Relaxed surfaces of NiPt3 (R-3m)

Miller indices refer to the conventional cell with roughly a = 2.7 Å, c = 52.8 Å. A slab's termination, or an adsorbate's site, needn't be the most stable one. Unless it was free, the lattice is the bulk crystal's, which may come from another functional.

A (0001) slab (2 Ni and 6 Pt atoms), relaxed in RPBE:
8
Lattice="2.7767 0 0 -1.3883 2.4047 0 0 0 29.7111" pbc="T T F"
Pt 0 0 7.117
Ni 1.388 0.802 9.208
Pt 0 1.603 11.273
Pt 0 0 13.665
Pt 1.388 0.802 16.046
Pt 0 1.603 18.438
Ni 0 0 20.503
Pt 1.388 0.802 22.594

A (0001) slab with H added as an adsorbate (1 H, 14 Ni and 42 Pt atoms, net moment 0.6 μB), relaxed in RPBE with the first 28 atoms held:
57
Lattice="-1.3883 7.2141 0 -6.9417 2.4047 0 0 0 29.7111" pbc="T T F"
Pt 0 0 5.867
Pt -4.165 2.405 5.867
Pt -1.388 2.405 5.867
Pt -5.553 4.809 5.867
Pt -2.777 4.809 5.867
Pt -6.942 7.214 5.867
Pt -4.165 7.214 5.867
Ni -1.388 0.802 7.958
Ni -5.553 3.206 7.958
Ni -2.777 3.206 7.958
Ni -6.942 5.611 7.958
Ni -4.165 5.611 7.958
Ni -1.388 5.611 7.958
Ni -5.553 8.016 7.958
Pt -2.777 1.603 10.023
Pt -6.942 4.008 10.023
Pt -4.165 4.008 10.023
Pt -1.388 4.008 10.023
Pt -5.553 6.412 10.023
Pt -2.777 6.412 10.023
Pt -6.942 8.817 10.023
Pt 0 0 12.415
Pt -4.165 2.405 12.415
Pt -1.388 2.405 12.415
Pt -5.553 4.809 12.415
Pt -2.777 4.809 12.415
Pt -6.942 7.214 12.415
Pt -4.165 7.214 12.415
Pt -1.388 0.801 14.793
Pt -5.553 3.206 14.795
Pt -2.775 3.207 14.795
Pt -6.943 5.612 14.795
Pt -4.166 5.611 14.793
Pt -1.388 5.609 14.795
Pt -5.553 8.016 14.793
Pt -2.775 1.603 17.184
Pt -6.942 4.01 17.181
Pt -4.163 4.007 17.181
Pt -1.388 4.008 17.194
Pt -5.554 6.414 17.184
Pt -2.778 6.411 17.184
Pt -6.943 8.816 17.181
Ni -4.159 2.408 19.242
Ni -5.559 4.813 19.242
Ni -4.165 7.214 19.244
Ni -1.389 7.207 19.242
Ni -1.386 2.405 19.259
Ni -2.777 4.807 19.259
Ni -6.943 7.215 19.259
Pt -1.387 0.784 21.337
Pt -5.553 3.206 21.326
Pt -4.182 5.618 21.337
Pt -5.539 8.026 21.337
Pt -2.81 3.188 21.383
Pt -6.91 5.592 21.383
Pt -1.387 5.648 21.383
H -1.388 4.008 22.243

A (0001) slab with H added as an adsorbate (1 H, 14 Ni and 42 Pt atoms, net moment 0.6 μB), relaxed in RPBE with the first 28 atoms held:
57
Lattice="-1.3883 7.2141 0 -6.9417 2.4047 0 0 0 29.7111" pbc="T T F"
Pt 0 0 5.867
Pt -4.165 2.405 5.867
Pt -1.388 2.405 5.867
Pt -5.553 4.809 5.867
Pt -2.777 4.809 5.867
Pt -6.942 7.214 5.867
Pt -4.165 7.214 5.867
Ni -1.388 0.802 7.958
Ni -5.553 3.206 7.958
Ni -2.777 3.206 7.958
Ni -6.942 5.611 7.958
Ni -4.165 5.611 7.958
Ni -1.388 5.611 7.958
Ni -5.553 8.016 7.958
Pt -2.777 1.603 10.023
Pt -6.942 4.008 10.023
Pt -4.165 4.008 10.023
Pt -1.388 4.008 10.023
Pt -5.553 6.412 10.023
Pt -2.777 6.412 10.023
Pt -6.942 8.817 10.023
Pt 0 0 12.415
Pt -4.165 2.405 12.415
Pt -1.388 2.405 12.415
Pt -5.553 4.809 12.415
Pt -2.777 4.809 12.415
Pt -6.942 7.214 12.415
Pt -4.165 7.214 12.415
Pt -1.388 0.801 14.796
Pt -5.554 3.206 14.796
Pt -2.777 3.206 14.795
Pt -6.942 5.61 14.796
Pt -4.164 5.611 14.796
Pt -1.388 5.611 14.796
Pt -5.554 8.016 14.796
Pt -2.776 1.603 17.186
Pt -6.941 4.008 17.191
Pt -4.165 4.007 17.186
Pt -1.389 4.009 17.186
Pt -5.553 6.412 17.182
Pt -2.777 6.413 17.191
Pt -6.942 8.817 17.191
Ni 0 0 19.265
Ni -4.169 2.406 19.251
Ni -1.387 2.4 19.251
Ni -5.555 4.808 19.25
Ni -2.773 4.813 19.251
Ni -6.942 7.216 19.25
Ni -4.163 7.213 19.25
Pt -2.777 3.206 21.341
Pt -6.943 5.628 21.34
Pt -4.179 5.601 21.34
Pt -5.538 8.008 21.34
Pt -1.42 0.819 21.39
Pt -5.523 3.225 21.39
Pt -1.388 5.575 21.39
H 0 0 22.257

A (0001) slab with H added as an adsorbate (1 H, 14 Ni and 42 Pt atoms, net moment 0.7 μB), relaxed in RPBE with the first 28 atoms held:
57
Lattice="-1.3883 7.2141 0 -6.9417 2.4047 0 0 0 29.7111" pbc="T T F"
Pt 0 0 5.867
Pt -4.165 2.405 5.867
Pt -1.388 2.405 5.867
Pt -5.553 4.809 5.867
Pt -2.777 4.809 5.867
Pt -6.942 7.214 5.867
Pt -4.165 7.214 5.867
Ni -1.388 0.802 7.958
Ni -5.553 3.206 7.958
Ni -2.777 3.206 7.958
Ni -6.942 5.611 7.958
Ni -4.165 5.611 7.958
Ni -1.388 5.611 7.958
Ni -5.553 8.016 7.958
Pt -2.777 1.603 10.023
Pt -6.942 4.008 10.023
Pt -4.165 4.008 10.023
Pt -1.388 4.008 10.023
Pt -5.553 6.412 10.023
Pt -2.777 6.412 10.023
Pt -6.942 8.817 10.023
Pt 0 0 12.415
Pt -4.165 2.405 12.415
Pt -1.388 2.405 12.415
Pt -5.553 4.809 12.415
Pt -2.777 4.809 12.415
Pt -6.942 7.214 12.415
Pt -4.165 7.214 12.415
Pt -1.387 0.801 14.792
Pt -5.553 3.206 14.798
Pt -2.777 3.207 14.797
Pt -6.942 5.61 14.797
Pt -4.167 5.61 14.792
Pt -1.388 5.611 14.797
Pt -5.554 8.018 14.792
Pt -2.777 1.601 17.186
Pt -6.943 4.009 17.193
Pt -4.164 4.008 17.193
Pt -1.388 4.008 17.189
Pt -5.552 6.413 17.186
Pt -2.778 6.413 17.186
Pt -6.942 8.816 17.193
Ni -6.908 2.423 19.262
Ni -4.197 2.424 19.262
Ni -1.393 2.406 19.255
Ni -5.554 4.772 19.262
Ni -2.773 4.813 19.255
Ni -6.94 7.209 19.255
Ni -4.165 7.214 19.258
Pt -1.391 0.799 21.334
Pt -2.773 3.206 21.336
Pt -6.944 5.615 21.336
Pt -4.166 5.614 21.334
Pt -1.391 5.608 21.336
Pt -5.55 8.015 21.334
Pt -5.553 3.206 21.461
H -5.553 3.206 23.035

A (0001) slab with O added as an adsorbate (14 Ni, 1 O and 42 Pt atoms, net moment 1.5 μB), relaxed in RPBE with the first 28 atoms held:
57
Lattice="-1.3883 7.2141 0 -6.9417 2.4047 0 0 0 29.7111" pbc="T T F"
Pt 0 0 5.867
Pt -4.165 2.405 5.867
Pt -1.388 2.405 5.867
Pt -5.553 4.809 5.867
Pt -2.777 4.809 5.867
Pt -6.942 7.214 5.867
Pt -4.165 7.214 5.867
Ni -1.388 0.802 7.958
Ni -5.553 3.206 7.958
Ni -2.777 3.206 7.958
Ni -6.942 5.611 7.958
Ni -4.165 5.611 7.958
Ni -1.388 5.611 7.958
Ni -5.553 8.016 7.958
Pt -2.777 1.603 10.023
Pt -6.942 4.008 10.023
Pt -4.165 4.008 10.023
Pt -1.388 4.008 10.023
Pt -5.553 6.412 10.023
Pt -2.777 6.412 10.023
Pt -6.942 8.817 10.023
Pt 0 0 12.415
Pt -4.165 2.405 12.415
Pt -1.388 2.405 12.415
Pt -5.553 4.809 12.415
Pt -2.777 4.809 12.415
Pt -6.942 7.214 12.415
Pt -4.165 7.214 12.415
Pt -1.388 0.802 14.803
Pt -5.552 3.206 14.791
Pt -2.778 3.208 14.791
Pt -6.943 5.61 14.796
Pt -4.166 5.609 14.791
Pt -1.388 5.612 14.796
Pt -5.552 8.015 14.796
Pt -2.777 1.599 17.189
Pt -6.945 4.01 17.189
Pt -4.165 4.008 17.186
Pt -1.391 4.008 17.179
Pt -5.552 6.41 17.179
Pt -2.773 6.414 17.189
Pt -6.941 8.82 17.179
Ni -6.942 7.214 19.234
Ni -6.889 2.435 19.263
Ni -4.162 2.407 19.251
Ni -1.442 2.435 19.263
Ni -5.553 4.806 19.251
Ni -2.78 4.811 19.251
Ni -4.165 7.153 19.263
Pt -1.388 0.802 21.297
Pt -6.964 5.62 21.318
Pt -1.37 5.626 21.318
Pt -5.55 7.992 21.318
Pt -5.601 3.167 21.418
Pt -2.719 3.185 21.418
Pt -4.175 5.671 21.418
O -4.165 4.008 22.665

A (0001) slab with O added as an adsorbate (14 Ni, 1 O and 42 Pt atoms, net moment 1.2 μB), relaxed in RPBE with the first 28 atoms held:
57
Lattice="-1.3883 7.2141 0 -6.9417 2.4047 0 0 0 29.7111" pbc="T T F"
Pt 0 0 5.867
Pt -4.165 2.405 5.867
Pt -1.388 2.405 5.867
Pt -5.553 4.809 5.867
Pt -2.777 4.809 5.867
Pt -6.942 7.214 5.867
Pt -4.165 7.214 5.867
Ni -1.388 0.802 7.958
Ni -5.553 3.206 7.958
Ni -2.777 3.206 7.958
Ni -6.942 5.611 7.958
Ni -4.165 5.611 7.958
Ni -1.388 5.611 7.958
Ni -5.553 8.016 7.958
Pt -2.777 1.603 10.023
Pt -6.942 4.008 10.023
Pt -4.165 4.008 10.023
Pt -1.388 4.008 10.023
Pt -5.553 6.412 10.023
Pt -2.777 6.412 10.023
Pt -6.942 8.817 10.023
Pt 0 0 12.415
Pt -4.165 2.405 12.415
Pt -1.388 2.405 12.415
Pt -5.553 4.809 12.415
Pt -2.777 4.809 12.415
Pt -6.942 7.214 12.415
Pt -4.165 7.214 12.415
Pt -1.388 0.801 14.794
Pt -5.554 3.207 14.794
Pt -2.777 3.206 14.792
Pt -6.941 5.609 14.796
Pt -4.164 5.613 14.796
Pt -1.388 5.611 14.794
Pt -5.556 8.016 14.796
Pt -2.784 1.605 17.18
Pt -6.939 4.009 17.186
Pt -4.16 4.014 17.18
Pt -1.386 4.001 17.18
Pt -5.553 6.412 17.197
Pt -2.779 6.414 17.186
Pt -6.942 8.814 17.186
Ni 0 0 19.242
Ni -4.198 2.445 19.25
Ni -1.407 2.356 19.25
Ni -5.536 4.773 19.252
Ni -2.726 4.818 19.25
Ni -6.982 7.217 19.252
Ni -4.142 7.247 19.252
Pt -2.777 3.206 21.312
Pt -6.946 5.625 21.308
Pt -4.175 5.601 21.308
Pt -5.539 8.012 21.308
Pt -1.444 0.817 21.432
Pt -5.513 3.247 21.432
Pt -1.374 5.555 21.432
O 0 0 22.689
